Relaxed crystal structures

SrPt3P (P4/nmm), relaxed in r2SCAN+rVV10:
{"group": "P4/nmm", "origin": 2, "cell": {"a": 5.801, "c": 5.405}, "sites": [["Sr", "2a", 0.75, 0.25, 0], ["Pt", "2c", 0.25, 0.25, 0.1387], ["Pt", "4e", 0, 0, 0.5], ["P", "2c", 0.25, 0.25, 0.7262]]}

SrPtP (P63/mmc), relaxed in r2SCAN+rVV10:
{"group": "P6_3/mmc", "cell": {"a": 4.083, "c": 9.025}, "sites": [["Sr", "2a", 0, 0, 0], ["Pt", "2c", "1/3", "2/3", 0.25], ["P", "2d", "1/3", "2/3", 0.75]]}

SrPdP (P63/mmc), relaxed in r2SCAN+rVV10:
{"group": "P6_3/mmc", "cell": {"a": 4.123, "c": 8.868}, "sites": [["Sr", "2a", 0, 0, 0], ["Pd", "2c", "1/3", "2/3", 0.25], ["P", "2d", "1/3", "2/3", 0.75]]}

KSrPt2P2 (P-3m1), relaxed in r2SCAN+rVV10:
{"group": "P-3m1", "cell": {"a": 4.019, "c": 9.724}, "sites": [["Sr", "1a", 0, 0, 0], ["K", "1b", 0, 0, 0.5], ["Pt", "2d", "1/3", "2/3", 0.2333], ["P", "2d", "1/3", "2/3", 0.7623]]}

Sr2PtAgP2 (Pmma), relaxed in r2SCAN+rVV10:
{"group": "Pmma", "cell": {"a": 8.736, "b": 4.184, "c": 7.341}, "sites": [["Sr", "2a", 0, 0, 0], ["Sr", "2d", 0, 0.5, 0.5], ["Pt", "2e", 0.25, 0, 0.3292], ["Ag", "2f", 0.25, 0.5, 0.8348], ["P", "2e", 0.25, 0, 0.6528], ["P", "2f", 0.25, 0.5, 0.1752]]}

BaSrPt2P2 (P-3m1), relaxed in r2SCAN+rVV10:
{"group": "P-3m1", "cell": {"a": 4.119, "c": 9.303}, "sites": [["Sr", "1a", 0, 0, 0], ["Ba", "1b", 0, 0, 0.5], ["Pt", "2d", "1/3", "2/3", 0.2385], ["P", "2d", "1/3", "2/3", 0.7592]]}

SrCaPt2P2 (P-3m1), relaxed in r2SCAN+rVV10:
{"group": "P-3m1", "cell": {"a": 4.052, "c": 8.736}, "sites": [["Sr", "1a", 0, 0, 0], ["Ca", "1b", 0, 0, 0.5], ["Pt", "2d", "1/3", "2/3", 0.2612], ["P", "2d", "1/3", "2/3", 0.7408]]}

Sr2Pt2SiP (P-6m2), relaxed in r2SCAN:
{"group": "P-6m2", "cell": {"a": 4.113, "c": 9.282}, "sites": [["Sr", "2g", 0, 0, 0.2396], ["Pt", "1c", "1/3", "2/3", 0], ["P", "1e", "2/3", "1/3", 0], ["Si", "1d", "1/3", "2/3", 0.5], ["Pt", "1f", "2/3", "1/3", 0.5]]}

Sr2Pd2SiP (P-6m2), relaxed in r2SCAN:
{"group": "P-6m2", "cell": {"a": 4.146, "c": 9.205}, "sites": [["Sr", "2g", 0, 0, 0.2356], ["Pd", "1c", "1/3", "2/3", 0], ["P", "1e", "2/3", "1/3", 0], ["Si", "1d", "1/3", "2/3", 0.5], ["Pd", "1f", "2/3", "1/3", 0.5]]}

Sr2Pd2GeP (P-6m2), relaxed in r2SCAN+rVV10:
{"group": "P-6m2", "cell": {"a": 4.191, "c": 9.057}, "sites": [["Sr", "2g", 0, 0, 0.2351], ["Pd", "1c", "1/3", "2/3", 0], ["P", "1e", "2/3", "1/3", 0], ["Ge", "1d", "1/3", "2/3", 0.5], ["Pd", "1f", "2/3", "1/3", 0.5]]}

Sr3Pd3GeP2 (P-62m), relaxed in r2SCAN:
{"group": "P-62m", "cell": {"a": 7.286, "c": 4.446}, "sites": [["Sr", "3f", 0.6528, 0, 0], ["Pd", "3g", 0.3377, 0, 0.5], ["Ge", "1b", 0, 0, 0.5], ["P", "2d", "1/3", "2/3", 0.5]]}

Sr3Pd3GeP2 (P-6m2), relaxed in r2SCAN+rVV10:
{"group": "P-6m2", "cell": {"a": 4.176, "c": 13.426}, "sites": [["Sr", "2g", 0, 0, 0.1789], ["Sr", "1b", 0, 0, 0.5], ["Pd", "1c", "1/3", "2/3", 0], ["Ge", "1e", "2/3", "1/3", 0], ["Pd", "2h", "1/3", "2/3", 0.3387], ["P", "2i", "2/3", "1/3", 0.3348]]}

Sr2Pd2GeP (P-6m2), relaxed in PBEsol:
{"group": "P-6m2", "cell": {"a": 4.169, "c": 9.028}, "sites": [["Sr", "2g", 0, 0, 0.2348], ["Pd", "1c", "1/3", "2/3", 0], ["P", "1e", "2/3", "1/3", 0], ["Ge", "1d", "1/3", "2/3", 0.5], ["Pd", "1f", "2/3", "1/3", 0.5]]}
